Cd2AsAt (I-42d)

Cd2AsAt was modelled from Zn2PAt (I-42d; itself a constructed crystal) by replacing Zn by Cd, then replacing P by As.

HSE06: hybrid DFT (our DFT code), gave the structure
r2SCAN: meta-GGA DFT (our DFT code), relaxed for itself
PET-MAD-S 1.6+D3(BJ): machine-learned potential, relaxed for itself
SCAN: meta-GGA DFT (VASP), relaxed for itself

Computing times, on virtual CPUs of a shared AMD EPYC server
Method | k-points | One run
HSE06 (our DFT code) | 4×4×4 | 94 s on 8 CPUs
r2SCAN (our DFT code) | 5×5×5 | 2.4 min on 1 CPU
SCAN (VASP) | 5×5×5 | not given
r2SCAN-L (VASP) | 5×5×5 | not given
PET-MAD-S 1.6+D3(BJ) | n/a | under 1 s on 1 CPU
One run is the wall time to compute the 8-atom cell from scratch, at fixed geometry with those k-points, plus any analysis of its bands, orbitals and charges, which differs between methods. Semilocal runs correct the energies, forces and stresses of HSE06 (our DFT code) for a coarse k-mesh, and a single run's time leaves them out.

Spin-orbit coupling splits the 6p bands of At by 2 eV or more, so the gaps, masses and densities of states of a method without it are rough.

The crystal is tetragonal (I-42d). Its primitive cell in fractional coordinates:
a, b, c = 8.013, 8.013, 8.013 Å; α, β, γ = 131.31°, 131.31°, 71.33°
As 0.75 0.25 0.5
As 0 0 0
Cd 0.7067 0.625 0.5817
Cd 0.375 0.9567 0.0817
Cd 0.0433 0.125 0.4183
Cd 0.875 0.2933 0.9183
At 0.25 0.75 0.5
At 0.5 0.5 0

Cd has 2 As at 2.57 and 2 At at 3.19 Å.

Property | HSE06 | r2SCAN | PET-MAD-S 1.6+D3(BJ) | SCAN
Band gap (eV) | 0.99 | 0.70 | n/a | 0.51
Formation energy (eV/atom) | −0.494 | −0.442 | −0.360 | −0.376
Volume per atom (Å³) | 35.52 | 35.16 | 34.28 | 34.49
Bulk modulus (GPa) | n/a | n/a | 33 | n/a
Harmonic-mean electron mass (m_e) | n/a | 0.065 | n/a | n/a
Harmonic-mean hole mass (m_e) | n/a | 0.16 | n/a | n/a

In HSE06 the gap is direct. Local-orbital LDA in the program PySCF disagrees on the band gap, giving 0.10 eV. Rev-vdW-DF2 in the program VASP disagrees on the band gap, giving 0.13 eV.

At 0 K, HSE06 finds no imaginary vibration at the zone centre.